Relaxed structures: amorphous Si73H18O9 at 1.981 g/cm³

A learned potential made each cell by melting and quenching, and DFT then relaxed it at 0 K.

A cell of the glass, at a fixed density (H20O10Si82), relaxed in r2SCAN+rVV10:
112
Lattice="12.7679 0 0 0 12.7679 0 0 0 12.7679" pbc="T T T"
Si 6.274 12.759 0.039
Si 8.917 9.12 0.338
Si 6.006 7.196 0.525
Si 6.84 10.523 0.567
Si 9.35 4.574 0.677
Si 11.93 7.172 0.707
Si 8.552 0.265 0.812
Si 3.686 6.992 0.835
Si 3.905 3.286 0.929
Si 0.13 4.975 1
Si 0.589 0.963 1.291
H 12.714 2.319 1.287
Si 6.274 3.451 1.438
Si 8.589 2.499 1.465
Si 2.739 10.875 1.5
Si 2.535 5.127 1.629
Si 4.441 12.479 1.565
Si 2.87 1.449 1.889
Si 7.809 7.83 2.003
Si 3.089 8.712 2.289
Si 9.572 9.506 2.527
Si 8.574 5.712 2.676
Si 11.49 8.044 2.847
Si 5.96 11.187 2.793
Si 9.279 11.874 2.801
Si 11.839 4.167 3.171
Si 0.223 0.167 3.462
Si 9.941 2.541 3.485
Si 6.742 4.299 3.533
Si 0.994 8.611 3.533
Si 1.395 10.947 3.551
Si 10.617 6.069 3.88
Si 4.669 9.524 3.917
Si 10.763 0.425 4.038
Si 2.628 5.378 3.98
Si 7.409 12.644 3.982
Si 1.971 1.63 4.081
Si 7.756 2.352 4.505
Si 1.027 3.721 4.578
H 4.946 1.005 4.708
Si 4.798 4.805 4.795
Si 3.266 11.149 4.912
Si 2.147 7.392 5.167
Si 3.663 0.669 5.405
H 11.461 8.989 5.44
H 7.41 12.137 5.391
H 4.646 3.472 5.454
Si 5.36 8.53 5.946
O 7.423 2.256 6.132
Si 11.098 5.956 6.198
H 7.135 6.074 6.347
H 6.666 9.201 6.277
O 10.203 11.017 6.344
Si 10.409 12.645 6.296
Si 5.644 6.244 6.441
H 2.955 10.52 6.465
Si 0.625 6.411 6.662
Si 11.262 9.81 6.652
H 1.449 12.5 6.718
Si 0.748 4.018 6.928
O 9.178 0.579 7.07
O 12.702 10.494 7.057
O 11.765 0.207 7.174
H 4.968 2.578 7.286
H 10.303 2.915 7.265
Si 7.809 1.36 7.429
Si 3.83 9.511 7.408
Si 0.289 12.03 7.514
Si 3.912 1.555 7.571
Si 11.288 3.969 7.605
H 10.736 9 7.769
O 6.675 0.274 7.887
H 2.694 8.694 7.929
Si 2.196 2.891 8.427
Si 10.822 6.279 8.476
O 8.027 2.39 8.667
Si 5.334 5.613 8.714
H 8.832 11.55 8.714
Si 5.318 0.23 8.878
H 6.504 4.716 8.944
Si 0.249 7.035 8.911
H 0.608 12.066 8.952
H 7.064 8.551 9.138
Si 4.684 10.728 9.237
Si 3.474 4.481 9.586
H 5.508 6.794 9.612
H 12.049 10.101 9.807
Si 6.693 9.715 10.003
H 9.705 9.773 9.984
Si 8.754 10.913 10.054
Si 10.934 4.288 10.153
Si 9.382 6.334 10.234
Si 7.973 2.288 10.306
Si 1.727 5.861 10.359
Si 12.206 8.732 10.371
O 9.163 1.228 10.72
Si 1.55 2.368 10.663
O 0.789 0.917 10.889
Si 5.797 1.38 10.904
Si 3.46 9.84 11.129
Si 8.517 4.431 11.176
Si 3.853 2.859 11.352
Si 0.26 4.291 11.431
Si 9.618 12.619 11.517
Si 2.635 7.617 11.595
O 11.274 12.493 11.609
Si 10.424 7.828 11.705
Si 5.598 9.141 12.011
Si 0.099 12.695 12.008
Si 0.67 8.586 12.339
Si 1.508 10.753 12.313
Si 6.832 5.084 12.65

A cell of the glass, at a fixed density (H20O10Si81), relaxed in r2SCAN+rVV10:
111
Lattice="12.7196 0 0 0 12.7196 0 0 0 12.7196" pbc="T T T"
Si 2.91 2.413 0.094
Si 0.396 8.686 0.173
Si 12.042 1.791 0.339
Si 3.721 10.371 0.261
O 6.25 2.747 0.413
Si 10.266 3.221 0.541
O 8.846 2.391 0.642
Si 0.917 3.443 0.657
H 5.1 0.337 1.006
O 7.866 4.751 0.981
H 7.156 11.01 1.082
Si 7.559 3.151 1.247
Si 8.639 8.032 1.151
H 4.785 10.843 1.189
Si 7.052 6.124 1.299
Si 10.418 11.216 1.38
Si 12.346 6.861 1.453
Si 1.702 10.107 1.485
Si 4.184 1.271 1.709
Si 8.249 10.299 1.795
O 10.4 4.001 2.021
Si 11.673 0.333 2.107
Si 4.524 7.743 2.082
H 5.656 8.711 2.26
H 4.96 2.201 2.562
Si 10.433 7.632 2.623
O 7.348 2.837 2.807
Si 0.819 4.166 2.83
Si 11.545 9.698 2.774
Si 0.896 11.896 2.793
Si 5.305 5.693 2.932
Si 2.588 8.545 3.015
Si 1.201 6.514 3.243
Si 2.733 0.484 3.309
H 7.973 10.334 3.26
Si 11.294 3.754 3.438
Si 10.881 1.486 3.977
Si 2.147 2.679 3.961
O 9.216 1.461 4.092
H 8.155 6.794 4.085
Si 7.797 2.226 4.26
Si 3.751 4.42 4.44
Si 12.531 10.865 4.6
O 6.698 1.11 4.703
Si 6.918 5.987 4.651
H 5.148 9.116 4.774
Si 9.802 7.008 4.854
Si 3.727 9.568 4.874
Si 3.758 12.029 5.085
Si 10.345 4.809 5.405
Si 2.076 6.046 5.414
Si 11.882 0.206 5.639
Si 8.023 4.135 5.65
H 6.447 6.919 5.719
Si 5.474 0.848 5.787
Si 1.945 2.47 6.237
Si 4.303 2.926 6.232
H 2.822 12.245 6.239
Si 2.5 8.216 6.354
Si 0.541 9.557 6.446
Si 9.132 8.268 6.717
Si 1.216 4.527 7.036
Si 11.639 4.866 7.502
Si 11.349 8.635 7.533
Si 10.493 12.643 7.487
Si 1.093 0.852 7.742
H 3.008 7.992 7.74
Si 6.209 0.196 7.942
Si 7.338 4.431 7.913
Si 0.824 11.204 8.189
H 5.759 11.511 8.183
Si 4.961 3.895 8.264
Si 8.371 6.564 8.369
H 5.755 8.524 8.421
H 3.727 10.149 8.411
Si 8.477 0.512 8.575
Si 11.206 10.71 8.666
Si 11.848 1.247 8.988
Si 2.524 4.336 9.022
Si 11.886 6.79 8.955
Si 4.964 1.755 9.225
Si 8.601 2.817 9.15
Si 10.899 3.366 9.217
Si 2.581 1.887 9.325
Si 6.848 8.073 9.34
Si 2.65 10.38 9.422
Si 9.379 11.506 10.034
O 2.238 8.946 10.107
Si 9.881 6.436 10.216
Si 1.132 5.991 10.312
H 8.165 2.954 10.573
H 4.901 5.894 10.641
Si 7.981 9.693 10.591
H 4.902 12.17 10.738
O 5.604 1.79 10.773
H 6.197 4.255 11.11
Si 5.63 7.098 11.126
Si 3.534 11.715 11.105
Si 12.427 0.477 11.178
Si 2.078 0.791 11.328
Si 10.669 4.52 11.319
Si 2.029 7.874 11.343
Si 11.555 9.288 11.285
H 6.964 10.206 11.562
Si 5.533 3.104 11.72
Si 9.496 8.234 11.672
Si 10.949 11.452 11.807
O 3.97 3.454 12.03
Si 12.69 5.271 12.26
H 6.557 6.455 12.276
Si 4.062 8.084 12.52

A cell of the glass, at a fixed density (H20O10Si81), relaxed in r2SCAN+rVV10:
111
Lattice="12.7196 0 0 0 12.7196 0 0 0 12.7196" pbc="T T T"
Si 3.035 10.014 0.189
O 12.189 0.458 0.328
O 0.337 2.991 0.251
O 10.507 2.392 0.516
Si 3.636 3.475 0.513
Si 7.434 7.457 0.462
Si 9.936 3.939 0.572
Si 0.902 12.364 0.559
Si 4.549 5.618 0.731
Si 6.489 9.62 0.665
H 8.401 0.569 0.793
Si 10.183 10.07 0.808
Si 12.379 7.023 1.017
H 7.087 2.585 1.114
Si 7.689 3.946 1.207
Si 12.306 9.269 1.68
Si 5.417 0.163 1.763
Si 4.486 9.447 1.941
Si 8.217 10.538 1.991
Si 7.798 0.135 2.089
Si 3.802 1.857 2.212
Si 11.209 5.253 2.159
Si 4.673 7.152 2.534
Si 1.788 0.597 2.608
Si 6.999 7.14 2.701
Si 7.449 4.922 3.324
H 9.618 2.45 3.441
Si 4.739 11.304 3.549
Si 7.824 9.095 3.742
Si 9.576 5.725 3.797
Si 9.025 1.134 3.876
Si 0.428 9.921 3.852
Si 11.878 3.954 4.029
Si 0.424 1.937 4.052
Si 2.305 11.484 4.069
O 10.323 0.227 4.376
Si 4.262 2.643 4.358
O 11.829 10.758 4.438
Si 4.565 6.467 4.76
Si 9.471 7.842 4.758
Si 5.757 4.385 4.94
Si 5.286 0.654 5.038
H 12.525 1.069 5.085
Si 6.233 10.083 5.184
Si 10.78 11.664 5.268
Si 2.17 2.703 5.416
Si 0.907 8.316 5.611
O 9.395 10.866 5.587
Si 7.479 1.319 5.663
Si 10.777 5.153 5.779
Si 2.599 6.636 6.014
Si 11.463 7.456 6.002
Si 5.737 7.953 6.201
Si 2.763 11.295 6.329
H 2.158 1.599 6.435
Si 7.998 11.18 6.42
Si 8.019 7.313 6.563
O 7.951 0.076 6.686
Si 7.141 3.488 6.717
Si 1.838 4.557 6.73
O 11.492 12.066 6.667
Si 4.441 0.01 7.117
H 0.413 4.623 7.191
Si 8.803 5.159 7.26
Si 1.285 9.827 7.455
Si 3.999 7.35 7.798
O 8.184 10.432 7.852
Si 12.487 11.664 7.92
H 5.379 11.848 7.885
Si 11.04 8.611 7.958
Si 8.765 8.902 8.148
H 0.622 0.144 8.16
H 11.15 3.044 8.64
Si 3.081 3.83 8.589
Si 4.319 1.8 8.678
H 5.73 9.569 8.657
Si 6.447 2.755 8.879
Si 2.421 8.486 9.127
H 11.68 11.416 9.139
H 7.522 1.79 9.265
Si 4.347 5.649 9.471
Si 8.521 5.726 9.604
Si 11.766 7.471 9.713
Si 1.1 6.566 9.887
Si 11.717 3.4 9.972
Si 1.24 4.174 9.971
Si 6.449 4.768 10.14
Si 8.044 8.061 10.146
Si 5.948 9.232 10.096
H 2.984 12.13 10.22
Si 3.678 0.667 10.633
O 11.739 2.013 10.899
Si 3.819 8.828 11.031
Si 10.219 4.91 11.099
H 2.663 1.594 11.193
H 8.074 11.311 11.276
Si 6.633 10.962 11.466
Si 3.555 6.584 11.592
H 6.465 1.299 11.803
Si 11.011 6.989 11.817
Si 5.485 0.196 12.077
H 4.509 3.001 12.107
Si 1.298 6.233 12.226
Si 9.255 8.372 12.155
Si 1.538 3.92 12.288
H 1.875 0.292 12.369
Si 6.614 5.37 12.448
Si 11.889 1.936 12.521
Si 0.731 10.161 12.57
H 10.515 11.271 12.716
H 3.551 11.412 12.699

A cell of the glass, at a fixed density (H20O10Si81), relaxed in r2SCAN+rVV10:
111
Lattice="12.7196 0 0 0 12.7196 0 0 0 12.7196" pbc="T T T"
Si 11.99 3.255 0.033
Si 8.842 5.966 0.447
Si 2.601 0.062 0.747
Si 6.7 4.956 0.755
O 3.963 6.382 0.91
Si 2.939 10.53 1.085
Si 0.841 9.438 1.215
Si 6.911 0.58 1.264
Si 10.316 1.172 1.433
Si 8.329 2.346 1.361
Si 7.95 11.249 1.443
Si 11.248 10.148 1.562
Si 12.634 6.069 1.688
Si 4.815 9.335 1.968
H 0.417 4.725 2.074
O 2.28 0.8 2.177
Si 12.027 2.484 2.294
Si 10.293 6.345 2.258
Si 3.857 7.203 2.361
Si 1.505 7.581 2.524
Si 10 11.889 2.461
H 4.924 3.398 2.824
Si 6.068 4.351 2.988
Si 10.173 8.518 3.009
Si 6.616 10.35 3.145
Si 1.077 1.17 3.187
Si 8.03 3.156 3.513
Si 9.568 4.857 3.881
H 4.136 8.922 4.042
O 0.487 12.559 4.004
Si 5.217 6.19 4.18
O 1.607 2.118 4.437
Si 11.666 3.866 4.383
Si 8.219 9.061 4.359
Si 1.063 7.63 4.797
H 4.599 12.383 4.839
Si 10.007 12.486 4.753
Si 11.61 8.514 4.853
Si 5.582 11.281 5.045
H 4.26 5.661 5.205
Si 8.756 1.746 5.34
Si 12.284 0.076 5.409
Si 4.711 9.149 5.427
H 11.597 9.911 5.396
Si 6.592 7.703 5.548
Si 0.421 2.314 5.611
Si 0.164 5.594 5.64
H 2.187 10.266 5.699
Si 9.117 10.666 5.964
Si 9.305 5.38 6.121
Si 2.521 8.895 6.188
Si 10.232 3.253 6.383
Si 11.048 6.886 6.46
H 7.933 5.533 6.675
H 5.948 1.633 6.755
Si 7.142 11.514 6.761
Si 1.205 3.99 7.033
H 2.689 3.976 6.965
H 5.798 4.119 7.004
H 0.681 10.258 7.046
Si 7.296 1.087 7.08
Si 12.562 11.421 7.425
H 4.4 12.287 7.647
Si 10.526 10.342 7.92
Si 7.087 7.808 8.035
Si 5.353 3.897 8.408
H 4.652 2.59 8.513
Si 11.02 8.085 8.473
Si 2.347 8.672 8.518
Si 6.591 10.113 8.551
Si 10.739 3.088 8.709
O 4.217 5.035 8.794
O 6.007 6.879 8.843
Si 4.743 11.548 8.905
O 3.484 7.572 8.986
H 1.688 0.738 9.071
Si 0.253 3.791 9.146
Si 7.655 1.527 9.368
Si 4.56 6.478 9.443
Si 0.996 12.175 9.401
Si 9.076 7.161 9.455
Si 0.393 7.915 9.549
Si 2.784 10.64 9.71
Si 9.305 4.742 9.795
Si 9.916 1.124 9.901
H 0.963 2.688 9.854
Si 7.133 3.712 9.943
Si 9.945 11.417 9.962
Si 6.146 0.052 10.398
Si 0.778 5.739 10.351
Si 7.691 10.998 10.425
H 2.218 5.57 10.691
O 4.667 6.306 11.041
H 4.487 3.912 11.533
Si 0.004 12.404 11.558
H 2.77 8.271 11.724
Si 3.454 9.605 11.718
Si 9.074 7.843 11.766
Si 12.645 8.682 11.759
Si 11.08 1.287 11.932
Si 5.847 3.41 11.912
Si 10.402 4.836 11.926
Si 11.277 10.542 11.858
Si 12.154 6.399 12.137
H 0.602 3.708 12.242
Si 7.734 9.698 12.318
Si 5.375 1.134 12.361
Si 5.584 8.923 12.516
O 1.256 0.103 12.554
Si 5.217 6.604 12.56
O 3.773 0.879 12.693

A cell of the glass, at a fixed density (H20O10Si81), relaxed in r2SCAN+rVV10:
111
Lattice="12.7196 0 0 0 12.7196 0 0 0 12.7196" pbc="T T T"
Si 8.402 4.913 0.008
Si 11.107 6.661 0.024
O 10.244 1.115 0.054
Si 11.238 12.475 0.13
H 7.704 7.869 0.221
Si 10.334 2.707 0.342
Si 10.788 9.536 0.844
Si 7.898 11.34 0.938
Si 2.38 5.998 1.115
Si 5.42 1.323 1.233
Si 5.617 11.647 1.223
O 11.66 6.448 1.528
Si 3.961 7.685 1.522
Si 3.214 2.014 1.805
O 10.561 3.119 1.894
Si 1.852 11.07 2.125
Si 7.612 5.289 2.227
Si 8.736 9.489 2.184
Si 0.363 6.514 2.367
Si 12.369 10.201 2.481
Si 11.294 12.332 2.46
Si 8.897 0.001 2.585
Si 2.74 4.182 2.628
H 8.73 6.157 2.736
Si 5.732 6.695 2.672
Si 3.326 9.448 3.048
Si 6.951 1.387 3.059
Si 5.366 10.54 3.248
Si 2.15 0.468 3.252
Si 11.297 3.004 3.372
Si 6.861 8.625 3.446
Si 12.573 1.122 3.556
Si 0.496 4.514 3.607
Si 7.537 3.521 3.857
Si 0.144 8.368 3.886
Si 4.331 5.356 4
Si 5.215 0.04 4.086
Si 9.045 10.938 4.058
H 11.727 7.873 4.725
H 7.697 10.872 4.73
Si 2.226 8.597 4.996
Si 9.469 2.914 5.051
Si 5.997 4.451 5.332
Si 2.059 0.582 5.635
Si 2.972 6.419 5.566
Si 12.458 0.57 5.811
Si 1.356 4.739 5.763
Si 7.427 8.336 5.751
H 8.914 8.233 5.87
Si 10.404 10.897 6.013
O 11.777 11.804 6.043
Si 5.336 12.07 6.294
Si 2.543 2.786 6.377
H 10.844 9.52 6.351
Si 6.57 6.273 6.746
Si 4.863 3.013 6.757
H 0.415 5.01 6.887
Si 6.858 10.395 6.883
Si 8.386 1.313 7.007
Si 10.313 3.9 6.988
H 10.904 5.266 6.989
Si 3.153 11.917 7.147
Si 2.365 9.694 7.154
Si 6.085 1.176 7.489
Si 11.742 2.08 7.468
Si 4.345 6.454 7.478
Si 8.788 11.652 7.545
H 1.001 9.6 7.756
H 0.202 2.545 8.271
H 10.949 1.205 8.375
Si 8.701 3.169 8.482
Si 3.879 8.463 8.559
Si 2.609 2.84 8.741
Si 4.601 4.412 8.717
Si 7.056 4.878 8.695
Si 5.895 9.677 8.848
H 8.44 7.649 8.931
Si 3.088 0.536 9.141
Si 5.323 0.84 9.725
Si 7.835 8.75 9.746
Si 9.176 10.691 9.705
H 9.211 2.83 9.841
H 12.009 11.939 9.801
H 11.327 4.342 9.885
H 10.6 10.321 9.888
H 11.857 1.545 10.409
Si 5.858 11.433 10.402
Si 3.098 7.743 10.658
Si 12.365 0.221 10.842
Si 1.678 3.758 10.775
Si 6.991 5.562 10.995
H 1.791 8.363 11.001
Si 1.909 0.197 11.144
Si 12.163 4.392 11.112
Si 4.973 4.457 11.136
H 8.144 0.591 11.223
Si 7.988 11.827 11.344
Si 2.921 5.566 11.518
Si 4.989 2.166 11.695
O 12.109 5.949 11.672
Si 6.91 7.798 11.669
H 1.425 9.988 12.023
Si 2.644 2.111 12.195
O 11.561 3.381 12.242
Si 4.717 8.458 12.181
Si 4.536 10.731 12.159
O 10.979 8.272 12.514
Si 2.284 11.101 12.517
O 8.931 3.364 12.583
O 9.681 5.935 12.592
O 10.655 10.906 12.616

A cell of the glass, at a fixed density (H20O10Si81), relaxed in r2SCAN+rVV10:
111
Lattice="12.7196 0 0 0 12.7196 0 0 0 12.7196" pbc="T T T"
Si 3.297 0.654 0.253
Si 10.926 4.271 0.546
Si 5.631 7.686 0.752
Si 12.627 7.724 0.763
Si 3.482 8.6 0.793
Si 0.502 10.044 0.783
Si 9.343 6.082 0.896
H 6.071 12.093 0.997
Si 2.457 2.632 1.204
Si 2.099 6.713 1.193
H 12.077 10.915 1.183
Si 7.766 1.608 1.32
Si 6.265 3.424 1.286
Si 9.802 2.649 1.785
Si 12.666 4.308 2.234
Si 7.538 5.192 2.216
Si 10.897 7.187 2.335
Si 2.367 10.067 2.271
Si 2.922 12.309 2.26
Si 4.174 3.523 2.506
Si 1.208 1.191 2.628
Si 5.773 6.683 2.85
Si 11.787 2.171 2.909
Si 3.557 5.74 2.951
O 10.467 8.641 3.029
Si 7.203 0.466 3.248
H 7.909 11.89 3.411
Si 9.098 4.035 3.54
Si 4.842 0.133 3.675
Si 11.194 5.327 3.777
O 8.001 8.408 3.869
Si 9.45 8.974 4.237
H 11.555 11.99 4.391
O 9.464 10.573 4.525
Si 4.445 2.321 4.567
Si 8.106 2.182 4.708
H 1.521 7.132 4.66
Si 6.782 7.715 4.721
Si 2.238 9.989 4.679
Si 1.011 1.301 4.967
Si 2.663 6.255 5.098
Si 4.359 11.07 5.185
Si 11.767 2.434 5.272
Si 10.602 11.407 5.347
O 7.33 6.419 5.615
O 9.88 8.246 5.629
Si 1.473 11.888 5.786
Si 6.261 2.977 5.888
Si 11.954 4.711 5.909
Si 9.837 1.519 6.14
H 12.326 7.98 6.056
Si 5.686 9.306 6.138
Si 2.864 1.897 6.227
O 9.926 12.586 6.237
O 11.383 10.314 6.289
Si 4.091 7.592 6.471
Si 11.141 8.7 6.536
Si 6.913 5.163 6.603
Si 1.35 5.228 6.893
Si 2.216 8.876 6.88
Si 3.705 12.533 6.943
H 10.924 4.959 6.963
O 8.231 4.643 7.467
O 9.579 2.216 7.606
Si 5.091 5.947 7.823
H 4.154 4.779 7.917
H 0.516 2.482 8.013
Si 1.883 3.105 7.994
H 9.454 10.564 7.975
Si 1.935 10.941 7.971
Si 6.438 1.991 8.096
O 10.845 8.374 8.096
H 11.804 0.496 8.252
Si 8.459 3.214 8.295
Si 1.174 7.243 8.273
Si 5.772 10.437 8.3
Si 7.095 12.399 8.639
Si 9.244 11.513 9.093
Si 3.934 11.745 9.094
Si 12.045 8.383 9.255
Si 0.134 10.6 9.502
Si 11.384 12.475 9.478
H 9.011 3.592 9.609
Si 4.955 7.001 9.835
Si 2.773 2.299 10.102
Si 5.17 2.361 10.13
H 11.886 3.985 10.069
Si 2.643 7.246 10.122
Si 5.594 9.178 10.285
H 8.96 10.637 10.272
Si 6.283 0.376 10.717
Si 1.781 0.372 11.223
Si 3.302 9.254 11.235
Si 12.19 1.023 11.339
H 9.165 1.835 11.283
H 7.518 4.116 11.334
Si 12.161 3.407 11.421
Si 1.486 10.75 11.39
Si 11.306 7.946 11.458
Si 6.083 3.919 11.714
Si 1.776 3.606 11.835
Si 8.234 0.844 11.903
Si 2.676 5.719 11.913
Si 5.026 5.954 11.912
Si 9.122 7.565 11.859
Si 7.146 8.879 12.074
H 8.992 12.289 12.06
H 4.697 10.756 12.364
Si 5.199 12.149 12.509
H 11.579 0.475 12.587
H 7.583 10.181 12.661
